Relaxed structures: I41/amd Sn(100) on P4/mmm TiAl(101)

3 cells of Sn(100) on 4 of TiAl(101), with [010] along [1-1-1]; the film is strained by +2.2% and −2.8% in the plane and +0.9% along its normal. The learned potential PET-MAD placed the film on the substrate, for up to three pairs of terminations. DFT then relaxed up to 6 Å on each side of the interface, with the rest of the substrate held and the rest of the film rigid, and the same atoms of each slab alone.

The interface (Al20Sn24Ti20), relaxed in r2SCAN+rVV10:
64
Lattice="2.8062 4.9365 0 -8.4186 4.9365 0 0 0 34.56" pbc="T T F"
Al -1.405 1.052 6.923
Al -7.017 5.988 6.923
Al -4.211 5.988 6.923
Al -1.405 5.988 6.923
Ti -5.614 3.506 7.045
Ti -2.808 3.506 7.045
Ti -0.002 3.506 7.045
Ti -5.614 8.443 7.045
Ti -0.001 0.156 9.325
Al -4.208 2.625 9.301
Al -1.402 2.625 9.301
Al 1.404 2.625 9.301
Ti -5.614 5.093 9.325
Ti -2.807 5.093 9.325
Ti -0.001 5.093 9.325
Al -4.208 7.562 9.301
Ti -2.806 1.746 11.614
Ti 0 1.746 11.614
Al -7.016 4.214 11.614
Al -4.209 4.214 11.614
Al -1.403 4.214 11.614
Al 1.403 4.214 11.614
Ti -5.612 6.683 11.614
Ti -2.806 6.683 11.614
Al -1.41 0.843 13.927
Ti -5.617 3.324 13.916
Ti -2.806 3.326 13.909
Ti -0.011 3.312 13.918
Al -7.017 5.79 13.936
Al -4.207 5.785 13.931
Al -1.402 5.795 13.943
Ti -5.609 8.249 13.925
Al -1.422 2.419 16.099
Al -4.203 2.483 16.109
Al 1.389 2.475 16.112
Al -4.2 7.351 16.119
Ti -5.638 4.936 16.295
Ti -2.782 4.929 16.309
Ti -0.019 4.918 16.31
Ti -5.606 9.867 16.285
Sn -1.175 3.316 18.708
Sn -4.177 4.513 18.743
Sn -6.823 6.419 18.677
Sn -1.607 6.392 18.688
Sn -4.369 8.349 18.681
Sn 1.383 5.159 18.751
Sn 1.573 4.733 21.622
Sn -4.371 4.982 21.617
Sn -1.224 6.384 21.65
Sn -7.198 6.577 21.64
Sn -4.025 8.074 21.629
Sn -1.577 3.347 21.655
Sn -1.223 3.1 24.606
Sn -4.029 4.746 24.606
Sn 1.228 4.97 24.603
Sn -6.835 6.391 24.606
Sn -1.578 6.615 24.603
Sn -4.384 8.261 24.603
Sn -1.496 3.279 27.564
Sn 1.524 4.78 27.557
Sn -4.302 4.925 27.564
Sn -1.283 6.426 27.557
Sn -7.109 6.57 27.564
Sn -4.089 8.071 27.557

The strained slab of I41/amd Sn(100) alone (Sn24), relaxed in r2SCAN+rVV10:
24
Lattice="2.8062 4.9365 0 -8.4186 4.9365 0 0 0 22.4" pbc="T T F"
Sn -1.459 3.265 6.805
Sn 1.471 4.806 6.801
Sn -4.265 4.91 6.803
Sn -1.335 6.451 6.801
Sn -7.072 6.556 6.803
Sn -4.141 8.096 6.801
Sn -1.408 3.211 9.702
Sn -4.214 4.856 9.701
Sn 1.417 4.862 9.699
Sn -7.02 6.502 9.701
Sn -1.389 6.507 9.699
Sn -4.195 8.153 9.699
Sn -1.221 3.105 12.681
Sn -4.027 4.75 12.681
Sn 1.23 4.974 12.677
Sn -6.833 6.396 12.681
Sn -1.576 6.619 12.677
Sn -4.382 8.265 12.677
Sn -1.494 3.284 15.639
Sn 1.526 4.785 15.631
Sn -4.3 4.929 15.639
Sn -1.28 6.43 15.631
Sn -7.106 6.574 15.639
Sn -4.086 8.076 15.631
